Relaxed structures from a DFT study of S on C's site at the C core of the basal 90° Shockley partial in SiC (P63mc)

They can include metastable forms and reference structures, such as a clean host or a free molecule. Learned potentials proposed many of the starting structures, and made any amorphous part.

The host after the guest has left (448 C and 448 Si atoms), relaxed in r2SCAN:
896
Lattice="19.5527 -20.1928 -1.5565 17.7566 20.1928 1.5522 0 0 12.3107" pbc="T T T"
C 17.579 -17.965 -0.04
Si 19.37 -17.342 -0.041
C 19.455 -15.449 -0.031
Si 15.939 -14.795 -0.026
Si 21.243 -14.823 -0.03
C 15.971 -12.905 -0.021
C 21.284 -12.921 -0.023
Si 14.207 -12.276 -0.017
Si 19.512 -12.287 -0.023
Si 24.853 -12.309 -0.015
C 14.206 -10.403 -0.013
C 19.521 -10.395 -0.02
C 24.865 -10.398 -0.016
Si 12.431 -9.795 -0.006
Si 17.742 -9.765 -0.017
Si 23.084 -9.755 -0.018
Si 28.433 -9.76 -0.013
C 12.418 -7.927 -0.001
C 17.72 -7.873 -0.016
C 23.076 -7.844 -0.018
C 28.442 -7.831 -0.012
Si 8.883 -7.34 0.016
Si 14.173 -7.284 -0.008
Si 19.49 -7.241 -0.018
Si 24.858 -7.198 -0.015
Si 30.235 -7.205 -0.022
C 8.879 -5.48 0.04
C 14.133 -5.406 -0.009
C 19.436 -5.351 -0.021
C 24.829 -5.286 -0.013
C 30.261 -5.288 -0.031
Si 5.409 -4.818 -0.005
Si 10.618 -4.831 0.009
Si 15.873 -4.746 -0.018
Si 21.201 -4.706 -0.022
Si 32.081 -4.689 -0.024
Si 26.619 -4.618 0.021
C 5.496 -2.94 -0.013
C 10.575 -2.936 0.003
C 15.769 -2.853 -0.026
C 21.086 -2.811 -0.029
C 32.163 -2.783 -0.033
Si 3.785 -2.248 -0.021
Si 13.979 -2.248 -0.029
Si 19.267 -2.198 -0.028
Si 24.641 -2.115 -0.002
Si 30.375 -2.107 -0.043
C 26.564 -2.683 0.079
Si 8.808 -2.357 0.155
Si 27.169 0.538 0.357
C 8.277 -0.527 0.59
C 6.745 -0.523 1.304
Si 25.077 0.535 1.389
C 20.228 -17.978 1.499
Si 22.036 -17.359 1.498
C 22.119 -15.464 1.51
C 16.807 -15.432 1.51
Si 18.585 -14.808 1.509
Si 23.919 -14.849 1.518
C 13.326 -12.882 1.522
C 18.623 -12.912 1.515
C 23.953 -12.938 1.523
Si 16.857 -12.281 1.517
Si 22.178 -12.295 1.518
C 11.549 -10.41 1.534
C 16.86 -10.398 1.521
C 22.191 -10.394 1.52
C 27.54 -10.408 1.528
Si 9.772 -9.807 1.541
Si 15.084 -9.776 1.526
Si 20.408 -9.761 1.52
Si 25.76 -9.754 1.524
C 15.063 -7.893 1.529
C 20.391 -7.861 1.52
C 25.762 -7.831 1.523
Si 11.529 -7.325 1.533
Si 16.824 -7.256 1.523
Si 22.167 -7.225 1.52
Si 27.549 -7.187 1.53
C 6.257 -5.456 1.544
C 11.509 -5.464 1.529
C 16.772 -5.371 1.521
C 22.119 -5.33 1.519
C 27.557 -5.267 1.538
Si 13.242 -4.787 1.527
Si 18.527 -4.726 1.517
Si 23.892 -4.676 1.522
Si 29.385 -4.655 1.522
C 2.889 -2.871 1.518
C 13.168 -2.896 1.515
C 18.412 -2.833 1.511
C 23.775 -2.781 1.521
C 29.455 -2.758 1.519
Si 6.373 -2.358 1.534
Si 11.396 -2.311 1.533
Si 16.61 -2.216 1.509
Si 21.938 -2.175 1.516
Si 33.118 -2.173 1.508
C 11.155 -0.421 1.469
C 1.345 -0.317 1.507
C 16.391 -0.331 1.491
C 21.692 -0.292 1.511
C 33.361 -0.28 1.477
Si 3.152 0.303 1.494
Si 14.57 0.285 1.473
Si 19.893 0.328 1.514
Si 35.162 0.337 1.492
Si 29.926 0.395 1.509
C 3.353 2.194 1.515
C 14.382 2.178 1.513
C 19.724 2.221 1.521
C 30.083 2.289 1.545
C 24.91 2.386 1.539
Si 5.182 2.797 1.523
Si 16.153 2.822 1.517
Si 21.468 2.865 1.524
Si 31.858 2.894 1.527
C 5.249 4.698 1.536
C 10.688 4.66 1.541
C 16.067 4.713 1.528
C 21.395 4.75 1.535
C 31.921 4.78 1.531
Si 12.469 5.316 1.532
Si 17.838 5.355 1.53
Si 23.146 5.404 1.545
Si 28.426 5.458 1.541
C 12.444 7.227 1.536
C 17.798 7.251 1.535
C 23.118 7.282 1.547
C 28.426 7.323 1.542
Si 10.655 7.855 1.541
Si 16.013 7.87 1.535
Si 21.341 7.887 1.541
C 10.658 9.773 1.541
C 16.007 9.765 1.537
C 21.328 9.765 1.543
Si 14.229 10.402 1.538
Si 19.557 10.396 1.539
C 14.252 12.309 1.539
C 19.571 12.286 1.539
Si 16.041 12.93 1.538
Si 21.346 12.898 1.543
C 16.097 14.824 1.536
C 21.388 14.779 1.542
Si 17.893 15.451 1.536
C 18.007 17.348 1.529
Si 16.258 17.995 1.528
C 9.765 -7.943 1.55
Si 8.03 -4.877 1.603
Si 27.661 -2.092 1.594
Si 10.752 2.757 1.551
Si 26.662 2.991 1.591
C 26.665 4.847 1.568
Si 7.056 5.308 1.565
C 7.078 7.23 1.552
Si 26.65 7.915 1.553
C 26.643 9.775 1.555
Si 24.868 10.386 1.55
C 24.867 12.256 1.553
C 8.072 -3.028 1.697
C 28.155 -0.239 1.723
C 8.967 2.095 1.653
Si 9.405 0.204 1.861
Si 5.933 0.243 2.94
C 17.575 -17.964 3.042
Si 19.367 -17.341 3.039
C 19.452 -15.448 3.048
Si 21.241 -14.822 3.049
Si 3.791 -2.238 3.049
Si 24.683 -2.119 3.03
C 13.786 -0.366 3.03
C 4.057 -0.346 2.989
C 19.038 -0.315 3.042
C 35.995 -0.302 3.041
C 24.41 -0.237 2.986
C 30.821 -0.248 2.998
Si 11.991 0.229 2.99
Si 0.493 0.323 3.043
Si 17.234 0.311 3.04
Si 22.554 0.36 3.03
Si 32.565 0.361 3.031
C 6.099 2.141 3.038
Si 15.949 -14.781 3.052
C 15.976 -12.896 3.057
C 21.282 -12.92 3.055
Si 14.207 -12.275 3.062
Si 19.511 -12.287 3.055
Si 24.855 -12.311 3.063
C 14.205 -10.402 3.066
C 19.52 -10.395 3.059
C 24.867 -10.399 3.062
Si 12.429 -9.789 3.072
Si 17.742 -9.766 3.061
Si 23.084 -9.756 3.059
Si 28.433 -9.76 3.068
C 12.412 -7.916 3.077
C 17.72 -7.873 3.062
C 23.076 -7.845 3.059
C 28.442 -7.83 3.071
Si 8.883 -7.353 3.096
Si 14.171 -7.282 3.068
Si 19.489 -7.241 3.059
Si 24.859 -7.199 3.061
Si 30.235 -7.205 3.07
C 8.889 -5.504 3.123
C 14.13 -5.405 3.064
C 19.434 -5.352 3.058
C 24.832 -5.289 3.059
C 30.263 -5.288 3.074
Si 10.644 -4.887 3.077
Si 5.409 -4.813 3.081
Si 15.875 -4.748 3.059
Si 21.199 -4.708 3.057
Si 32.088 -4.697 3.062
Si 26.622 -4.62 3.066
C 10.653 -3.056 3.068
C 5.491 -2.926 3.079
C 15.775 -2.856 3.051
C 21.079 -2.815 3.053
C 32.183 -2.802 3.062
C 26.572 -2.688 3.066
Si 13.989 -2.254 3.053
Si 19.261 -2.199 3.051
Si 30.413 -2.111 3.055
C 11.689 2.121 3.079
C 17.066 2.204 3.054
C 22.354 2.247 3.065
C 32.711 2.255 3.058
C 27.526 2.377 3.137
Si 7.953 2.723 3.132
Si 13.465 2.795 3.067
Si 18.823 2.843 3.058
Si 24.07 2.93 3.089
Si 34.486 2.871 3.054
Si 29.277 2.999 3.081
C 7.958 4.645 3.102
C 13.382 4.688 3.07
C 18.739 4.73 3.068
C 24.03 4.801 3.094
C 29.3 4.851 3.074
Si 9.759 5.283 3.083
Si 15.16 5.339 3.07
Si 20.499 5.373 3.073
Si 25.782 5.445 3.102
Si 31.07 5.437 3.071
C 9.759 7.211 3.08
C 15.123 7.241 3.074
C 20.462 7.262 3.078
C 25.769 7.311 3.094
Si 7.978 7.864 3.088
Si 13.333 7.861 3.077
Si 18.683 7.878 3.075
Si 23.994 7.904 3.087
Si 29.31 7.919 3.082
C 13.332 9.767 3.078
C 18.672 9.765 3.077
C 23.983 9.77 3.087
Si 11.553 10.419 3.08
Si 16.898 10.399 3.076
Si 22.211 10.391 3.082
C 11.569 12.344 3.08
C 16.919 12.297 3.076
C 22.217 12.271 3.083
Si 18.7 12.918 3.077
Si 23.99 12.868 3.091
Si 13.367 12.951 3.076
C 18.754 14.808 3.076
C 13.412 14.852 3.073
Si 20.539 15.427 3.079
Si 15.222 15.467 3.073
C 15.329 17.366 3.067
Si 18.912 17.979 3.068
Si 8.974 -2.386 3.245
Si 27.876 0.564 3.429
C 9.483 -0.554 3.704
C 11.025 -0.534 4.38
C 6.594 -0.403 4.53
Si 3.18 0.298 4.547
Si 29.971 0.54 4.457
C 20.234 -17.98 4.573
C 22.12 -15.465 4.585
C 16.804 -15.434 4.589
Si 23.92 -14.85 4.593
Si 18.583 -14.809 4.588
C 13.323 -12.889 4.601
C 18.623 -12.912 4.594
C 23.954 -12.939 4.599
Si 16.857 -12.281 4.597
Si 22.179 -12.295 4.595
C 11.55 -10.41 4.61
C 16.86 -10.397 4.6
C 22.191 -10.394 4.598
C 27.539 -10.41 4.605
Si 9.773 -9.808 4.621
Si 15.084 -9.774 4.604
Si 20.409 -9.761 4.597
Si 25.761 -9.753 4.602
C 9.766 -7.945 4.633
C 15.062 -7.89 4.606
C 20.393 -7.86 4.598
C 25.761 -7.83 4.602
Si 11.528 -7.322 4.625
Si 16.824 -7.256 4.601
Si 22.17 -7.222 4.598
Si 27.544 -7.178 4.608
C 6.257 -5.462 4.618
C 11.507 -5.458 4.631
C 16.771 -5.371 4.599
C 22.125 -5.325 4.596
C 27.535 -5.243 4.617
Si 13.248 -4.798 4.608
Si 18.526 -4.726 4.596
Si 23.903 -4.669 4.595
Si 29.339 -4.604 4.599
C 2.891 -2.865 4.593
C 13.182 -2.918 4.598
C 18.411 -2.833 4.591
C 23.809 -2.766 4.584
C 29.337 -2.63 4.591
Si 11.415 -2.364 4.588
Si 6.377 -2.299 4.607
Si 16.611 -2.217 4.591
Si 21.949 -2.173 4.585
Si 33.128 -2.174 4.591
C 1.36 -0.317 4.568
C 16.405 -0.331 4.585
C 21.693 -0.293 4.558
C 33.361 -0.282 4.586
Si 14.595 0.287 4.574
Si 19.891 0.328 4.572
Si 35.16 0.337 4.588
Si 25.118 0.387 4.585
C 3.368 2.189 4.586
C 14.398 2.18 4.596
C 19.72 2.22 4.594
C 24.958 2.285 4.62
C 30.141 2.391 4.608
Si 10.683 2.685 4.623
Si 5.202 2.782 4.594
Si 16.161 2.825 4.597
Si 21.462 2.865 4.601
Si 31.892 2.937 4.601
C 10.655 4.62 4.616
C 5.256 4.688 4.612
C 16.072 4.714 4.606
C 21.393 4.751 4.611
C 26.662 4.833 4.643
C 31.941 4.809 4.606
Si 7.064 5.295 4.64
Si 12.452 5.296 4.611
Si 17.84 5.357 4.609
Si 23.14 5.417 4.621
Si 28.426 5.447 4.624
C 7.08 7.222 4.629
C 12.436 7.216 4.614
C 17.799 7.252 4.614
C 23.114 7.291 4.624
C 28.426 7.315 4.622
Si 10.652 7.855 4.618
Si 16.014 7.871 4.613
Si 21.339 7.891 4.619
Si 26.651 7.915 4.631
C 10.658 9.773 4.619
C 16.007 9.766 4.615
C 21.327 9.767 4.62
C 26.644 9.776 4.632
Si 14.23 10.405 4.616
Si 19.557 10.397 4.617
Si 24.867 10.382 4.627
C 14.251 12.312 4.615
C 19.571 12.287 4.617
C 24.866 12.25 4.63
Si 16.04 12.93 4.615
Si 21.347 12.899 4.621
C 16.095 14.825 4.612
C 21.39 14.781 4.62
Si 17.891 15.45 4.613
C 18.003 17.348 4.606
Si 16.252 17.995 4.606
Si 8.021 -4.868 4.659
C 8.058 -3.007 4.72
Si 27.38 -2.064 4.661
C 8.796 2.082 4.719
Si 26.668 2.973 4.665
C 26.894 -0.232 4.785
Si 8.34 0.213 4.925
Si 11.82 0.22 6.029
C 17.579 -17.965 6.116
Si 19.37 -17.342 6.115
C 19.455 -15.449 6.124
Si 15.939 -14.795 6.129
Si 21.243 -14.823 6.126
C 15.971 -12.905 6.134
C 21.284 -12.921 6.133
Si 14.207 -12.276 6.138
Si 19.512 -12.287 6.133
Si 24.853 -12.309 6.141
C 14.206 -10.403 6.142
C 19.521 -10.395 6.136
C 24.865 -10.398 6.14
Si 12.431 -9.795 6.15
Si 17.742 -9.765 6.138
Si 23.084 -9.755 6.137
Si 28.433 -9.76 6.143
C 17.72 -7.873 6.139
C 23.076 -7.844 6.137
C 28.442 -7.831 6.143
Si 14.173 -7.284 6.148
Si 19.49 -7.241 6.137
Si 24.858 -7.198 6.14
Si 30.235 -7.205 6.133
C 14.133 -5.406 6.147
C 19.436 -5.351 6.134
C 24.829 -5.286 6.142
C 30.261 -5.288 6.125
Si 15.874 -4.746 6.138
Si 21.201 -4.706 6.133
Si 32.081 -4.689 6.132
C 5.496 -2.94 6.143
C 15.769 -2.853 6.13
C 21.086 -2.811 6.127
C 32.163 -2.783 6.122
Si 3.785 -2.248 6.134
Si 13.979 -2.248 6.126
Si 19.267 -2.198 6.127
Si 30.375 -2.107 6.112
C 13.697 -0.366 6.073
C 3.971 -0.35 6.106
C 19.062 -0.312 6.122
C 24.232 -0.261 6.088
C 36.018 -0.303 6.116
C 30.642 -0.216 6.063
Si 5.765 0.24 6.072
Si 0.511 0.321 6.117
Si 17.253 0.312 6.12
Si 22.488 0.351 6.11
Si 32.496 0.372 6.104
C 11.662 2.12 6.134
C 17.072 2.204 6.134
C 22.345 2.246 6.136
C 32.698 2.257 6.137
Si 2.489 2.831 6.129
Si 13.453 2.783 6.13
Si 18.826 2.842 6.138
Si 24.065 2.934 6.142
Si 34.481 2.868 6.135
C 13.377 4.682 6.145
C 18.741 4.73 6.147
Si 15.157 5.335 6.145
Si 31.063 5.425 6.149
C 15.335 17.364 6.148
Si 18.914 17.98 6.142
C 12.418 -7.927 6.154
Si 8.883 -7.34 6.171
C 8.879 -5.48 6.195
Si 5.409 -4.818 6.15
Si 10.618 -4.831 6.165
Si 26.619 -4.618 6.177
C 10.575 -2.936 6.158
C 26.564 -2.683 6.234
Si 24.641 -2.115 6.153
C 6.068 2.131 6.154
C 27.514 2.354 6.216
Si 29.268 2.947 6.163
C 7.954 4.642 6.201
C 24.027 4.803 6.152
C 29.293 4.82 6.16
Si 9.759 5.28 6.163
Si 20.501 5.373 6.151
Si 25.782 5.443 6.176
C 9.758 7.209 6.158
C 15.122 7.238 6.15
C 20.463 7.262 6.156
C 25.769 7.31 6.17
Si 7.978 7.863 6.165
Si 13.334 7.86 6.151
Si 18.683 7.878 6.153
Si 23.993 7.903 6.165
Si 29.31 7.92 6.159
C 13.334 9.765 6.154
C 18.672 9.765 6.155
C 23.983 9.77 6.166
Si 11.555 10.415 6.157
Si 16.898 10.4 6.154
Si 22.211 10.39 6.16
C 11.575 12.332 6.158
C 16.918 12.298 6.154
C 22.217 12.27 6.161
Si 13.369 12.949 6.156
Si 18.7 12.919 6.155
Si 23.991 12.865 6.167
C 13.418 14.848 6.156
C 18.754 14.809 6.153
Si 20.539 15.43 6.155
Si 15.225 15.466 6.152
Si 8.808 -2.357 6.31
Si 7.942 2.719 6.251
Si 27.169 0.538 6.513
C 8.277 -0.527 6.746
C 6.745 -0.523 7.46
Si 25.077 0.535 7.544
C 11.155 -0.421 7.624
C 16.391 -0.331 7.646
C 33.361 -0.28 7.633
Si 3.152 0.303 7.65
Si 14.57 0.285 7.628
Si 35.162 0.337 7.647
C 20.228 -17.978 7.654
Si 22.036 -17.359 7.653
C 22.119 -15.464 7.666
C 16.807 -15.432 7.666
Si 18.585 -14.808 7.664
Si 23.919 -14.849 7.674
C 13.326 -12.882 7.678
C 18.623 -12.912 7.67
C 23.953 -12.938 7.678
Si 16.857 -12.281 7.672
Si 22.178 -12.295 7.674
C 11.549 -10.41 7.69
C 16.86 -10.398 7.676
C 22.191 -10.394 7.675
C 27.54 -10.408 7.684
Si 9.772 -9.807 7.696
Si 15.084 -9.776 7.682
Si 20.408 -9.761 7.675
Si 25.76 -9.754 7.679
C 9.765 -7.943 7.706
C 15.063 -7.893 7.684
C 20.391 -7.861 7.676
C 25.762 -7.831 7.679
Si 11.529 -7.325 7.688
Si 16.824 -7.256 7.679
Si 22.167 -7.225 7.676
Si 27.549 -7.187 7.685
C 6.257 -5.456 7.699
C 11.509 -5.464 7.684
C 16.772 -5.371 7.676
C 22.119 -5.33 7.674
C 27.557 -5.267 7.693
Si 13.242 -4.787 7.682
Si 18.527 -4.726 7.673
Si 23.892 -4.676 7.678
Si 29.385 -4.655 7.678
C 2.889 -2.871 7.674
C 13.168 -2.896 7.67
C 18.412 -2.833 7.666
C 23.775 -2.781 7.677
C 29.455 -2.758 7.675
Si 6.373 -2.358 7.69
Si 11.396 -2.311 7.688
Si 16.61 -2.216 7.665
Si 21.938 -2.175 7.671
Si 33.118 -2.173 7.663
Si 27.661 -2.092 7.75
C 1.345 -0.317 7.663
C 21.692 -0.292 7.667
Si 19.893 0.328 7.669
Si 29.926 0.395 7.664
C 3.353 2.194 7.67
C 14.382 2.178 7.668
C 19.724 2.221 7.676
C 30.083 2.289 7.7
C 24.91 2.386 7.694
Si 5.182 2.797 7.678
Si 10.752 2.758 7.707
Si 16.153 2.822 7.672
Si 21.468 2.865 7.68
Si 31.858 2.894 7.683
Si 26.662 2.991 7.747
C 5.249 4.698 7.692
C 10.688 4.66 7.696
C 16.067 4.713 7.683
C 21.395 4.75 7.69
C 26.665 4.847 7.723
C 31.921 4.78 7.686
Si 7.056 5.308 7.72
Si 12.469 5.316 7.688
Si 17.838 5.355 7.685
Si 23.146 5.404 7.7
Si 28.426 5.458 7.696
C 7.078 7.23 7.707
C 12.444 7.227 7.691
C 17.798 7.251 7.691
C 23.118 7.282 7.702
C 28.426 7.323 7.697
Si 10.655 7.855 7.696
Si 16.013 7.87 7.69
Si 21.341 7.887 7.697
Si 26.65 7.915 7.708
C 10.658 9.773 7.697
C 16.007 9.765 7.692
C 21.328 9.765 7.698
C 26.643 9.775 7.71
Si 14.229 10.402 7.694
Si 19.557 10.396 7.695
Si 24.868 10.386 7.705
C 14.252 12.309 7.694
C 19.571 12.286 7.694
C 24.867 12.256 7.708
Si 16.041 12.93 7.693
Si 21.346 12.898 7.698
C 16.097 14.824 7.691
C 21.388 14.779 7.697
Si 17.893 15.451 7.691
C 18.007 17.348 7.684
Si 16.258 17.995 7.684
Si 8.03 -4.877 7.758
C 8.967 2.095 7.808
C 8.072 -3.028 7.853
C 28.155 -0.239 7.878
Si 9.406 0.204 8.016
C 4.057 -0.346 9.145
C 24.41 -0.237 9.141
Si 5.933 0.243 9.095
Si 11.991 0.229 9.145
C 17.575 -17.964 9.197
Si 19.367 -17.341 9.195
C 19.452 -15.448 9.203
Si 15.949 -14.781 9.207
Si 21.241 -14.822 9.204
C 15.976 -12.896 9.212
C 21.282 -12.92 9.211
Si 14.207 -12.275 9.218
Si 19.511 -12.287 9.211
Si 24.855 -12.311 9.218
C 14.205 -10.402 9.222
C 19.52 -10.395 9.214
C 24.867 -10.399 9.217
Si 12.429 -9.789 9.228
Si 17.742 -9.766 9.216
Si 23.084 -9.756 9.215
Si 28.433 -9.76 9.223
C 12.412 -7.916 9.233
C 17.72 -7.873 9.217
C 23.076 -7.845 9.215
C 28.442 -7.83 9.226
Si 14.171 -7.282 9.223
Si 19.489 -7.241 9.215
Si 24.859 -7.199 9.217
Si 30.235 -7.205 9.225
C 14.13 -5.405 9.22
C 19.434 -5.352 9.213
C 24.832 -5.289 9.214
C 30.263 -5.288 9.229
Si 10.644 -4.887 9.233
Si 5.409 -4.812 9.236
Si 15.875 -4.748 9.215
Si 21.199 -4.708 9.212
Si 32.088 -4.697 9.217
Si 26.622 -4.62 9.221
C 10.653 -3.056 9.223
C 5.491 -2.926 9.234
C 15.775 -2.856 9.207
C 21.079 -2.815 9.208
C 32.183 -2.802 9.217
C 26.572 -2.688 9.221
Si 13.989 -2.254 9.208
Si 3.791 -2.238 9.204
Si 19.261 -2.199 9.207
Si 24.683 -2.119 9.185
Si 30.413 -2.111 9.21
C 13.786 -0.366 9.185
C 19.038 -0.315 9.197
C 35.995 -0.302 9.197
C 30.821 -0.248 9.153
Si 0.493 0.323 9.198
Si 17.234 0.311 9.195
Si 22.554 0.36 9.185
Si 32.565 0.361 9.187
C 6.099 2.141 9.193
C 11.689 2.121 9.234
C 17.066 2.204 9.209
C 22.354 2.247 9.221
C 32.711 2.255 9.214
Si 13.465 2.795 9.222
Si 18.823 2.843 9.213
Si 24.07 2.93 9.244
Si 34.486 2.871 9.209
Si 29.277 2.999 9.236
C 13.382 4.688 9.226
C 18.739 4.73 9.223
C 24.03 4.801 9.249
C 29.3 4.851 9.23
Si 9.759 5.283 9.239
Si 15.16 5.339 9.225
Si 20.499 5.373 9.228
Si 31.07 5.437 9.226
C 9.759 7.211 9.236
C 15.123 7.241 9.229
C 20.462 7.262 9.234
C 25.769 7.311 9.249
Si 7.978 7.864 9.243
Si 13.333 7.861 9.232
Si 18.683 7.878 9.231
Si 23.994 7.904 9.242
Si 29.31 7.919 9.238
C 13.332 9.767 9.234
C 18.672 9.765 9.233
C 23.983 9.77 9.242
Si 11.553 10.419 9.235
Si 16.898 10.399 9.232
Si 22.211 10.391 9.238
C 11.569 12.344 9.235
C 16.919 12.297 9.232
C 22.217 12.271 9.238
Si 18.7 12.918 9.233
Si 23.99 12.868 9.246
Si 13.367 12.951 9.232
C 18.754 14.808 9.231
C 13.412 14.852 9.229
Si 20.539 15.427 9.234
Si 15.222 15.467 9.228
C 15.329 17.366 9.222
Si 18.912 17.979 9.223
Si 8.883 -7.353 9.251
C 8.89 -5.504 9.278
C 27.526 2.377 9.292
Si 7.953 2.723 9.287
C 7.958 4.645 9.257
Si 25.782 5.445 9.258
Si 8.974 -2.386 9.4
Si 27.876 0.564 9.585
C 9.483 -0.554 9.859
C 11.025 -0.534 10.535
Si 29.971 0.54 10.612
C 20.234 -17.98 10.728
C 22.12 -15.465 10.74
C 16.804 -15.434 10.744
Si 23.92 -14.85 10.749
Si 18.583 -14.809 10.744
C 18.623 -12.912 10.749
C 2.891 -2.865 10.748
C 18.411 -2.833 10.747
C 23.809 -2.766 10.74
C 29.337 -2.63 10.747
Si 11.415 -2.364 10.743
Si 16.611 -2.217 10.746
Si 21.949 -2.173 10.74
Si 33.128 -2.174 10.746
C 6.594 -0.403 10.685
C 1.36 -0.317 10.723
C 16.405 -0.331 10.741
C 21.693 -0.293 10.713
C 33.361 -0.282 10.742
Si 3.18 0.298 10.703
Si 14.595 0.287 10.729
Si 19.891 0.328 10.728
Si 35.16 0.337 10.744
Si 25.118 0.387 10.74
C 3.368 2.189 10.741
C 19.72 2.22 10.75
Si 5.202 2.782 10.75
C 13.323 -12.889 10.756
C 23.954 -12.939 10.754
Si 16.857 -12.281 10.752
Si 22.179 -12.295 10.75
C 11.55 -10.41 10.766
C 16.86 -10.397 10.756
C 22.191 -10.394 10.753
C 27.539 -10.41 10.761
Si 9.773 -9.808 10.777
Si 15.084 -9.774 10.759
Si 20.409 -9.761 10.753
Si 25.761 -9.753 10.757
C 9.766 -7.945 10.788
C 15.062 -7.89 10.761
C 20.393 -7.86 10.753
C 25.761 -7.83 10.757
Si 11.528 -7.322 10.78
Si 16.824 -7.256 10.756
Si 22.17 -7.222 10.753
Si 27.544 -7.178 10.764
C 6.257 -5.462 10.773
C 11.507 -5.458 10.787
C 16.771 -5.371 10.754
C 22.125 -5.325 10.751
C 27.535 -5.243 10.772
Si 8.021 -4.868 10.814
Si 13.248 -4.798 10.763
Si 18.526 -4.726 10.751
Si 23.903 -4.669 10.751
Si 29.339 -4.604 10.754
C 13.182 -2.918 10.754
Si 6.377 -2.299 10.763
Si 27.38 -2.064 10.816
C 14.398 2.18 10.751
C 24.958 2.285 10.775
C 30.141 2.391 10.763
Si 10.683 2.685 10.778
Si 16.161 2.825 10.753
Si 21.462 2.865 10.756
Si 31.892 2.937 10.756
Si 26.668 2.973 10.82
C 10.655 4.62 10.772
C 5.256 4.688 10.767
C 16.072 4.714 10.761
C 21.393 4.751 10.766
C 26.662 4.833 10.798
C 31.941 4.809 10.762
Si 7.064 5.295 10.796
Si 12.452 5.296 10.766
Si 17.84 5.357 10.764
Si 23.14 5.417 10.776
Si 28.426 5.447 10.78
C 7.08 7.222 10.784
C 12.436 7.216 10.769
C 17.799 7.252 10.769
C 23.114 7.291 10.779
C 28.426 7.315 10.778
Si 10.652 7.855 10.774
Si 16.014 7.871 10.768
Si 21.339 7.891 10.774
Si 26.651 7.915 10.786
C 10.658 9.773 10.774
C 16.007 9.766 10.77
C 21.327 9.767 10.775
C 26.644 9.776 10.788
Si 14.23 10.405 10.771
Si 19.557 10.397 10.772
Si 24.867 10.382 10.783
C 14.251 12.312 10.771
C 19.571 12.287 10.772
C 24.866 12.25 10.785
Si 16.04 12.93 10.77
Si 21.347 12.899 10.776
C 16.095 14.825 10.768
C 21.39 14.781 10.775
Si 17.891 15.45 10.768
C 18.003 17.348 10.761
Si 16.252 17.995 10.761
C 8.058 -3.007 10.875
C 26.894 -0.232 10.94
C 8.796 2.082 10.875
Si 8.34 0.214 11.08
C 13.698 -0.366 12.228
C 24.232 -0.261 12.243
C 30.642 -0.216 12.219
Si 5.765 0.24 12.227
Si 11.82 0.22 12.184
C 3.971 -0.35 12.261
C 19.062 -0.312 12.277
C 36.018 -0.303 12.271
Si 0.511 0.321 12.272
Si 17.253 0.312 12.275
Si 22.488 0.351 12.266
Si 32.496 0.372 12.26
C 6.068 2.131 12.31
C 11.662 2.12 12.29
C 17.072 2.204 12.29
C 22.345 2.246 12.291
C 32.698 2.257 12.293
Si 2.489 2.831 12.284
Si 13.453 2.783 12.286
Si 18.826 2.842 12.293
Si 24.065 2.934 12.298
Si 29.268 2.947 12.319
Si 34.481 2.868 12.291
C 13.377 4.682 12.301
C 18.741 4.73 12.302
C 24.027 4.803 12.307
C 29.293 4.82 12.316
Si 9.759 5.28 12.318
Si 15.157 5.335 12.3
Si 20.501 5.373 12.306
Si 25.782 5.443 12.331
Si 31.063 5.425 12.304
C 9.758 7.209 12.313
C 15.122 7.238 12.305
C 20.463 7.262 12.312
C 25.769 7.31 12.325
Si 7.978 7.863 12.321
Si 13.334 7.86 12.306
Si 18.683 7.878 12.309
Si 23.993 7.903 12.32
Si 29.31 7.92 12.314
C 13.334 9.765 12.309
C 18.672 9.765 12.311
C 23.983 9.77 12.321
Si 11.555 10.415 12.312
Si 16.898 10.4 12.309
Si 22.211 10.39 12.315
C 11.575 12.332 12.313
C 16.918 12.298 12.309
C 22.217 12.27 12.316
Si 13.369 12.949 12.312
Si 18.7 12.919 12.31
Si 23.991 12.865 12.322
C 13.418 14.848 12.311
C 18.754 14.809 12.308
Si 20.539 15.43 12.31
Si 15.225 15.466 12.307
C 15.335 17.364 12.303
Si 18.914 17.98 12.297
C 27.514 2.354 12.371
Si 7.942 2.719 12.406
C 7.954 4.642 12.357
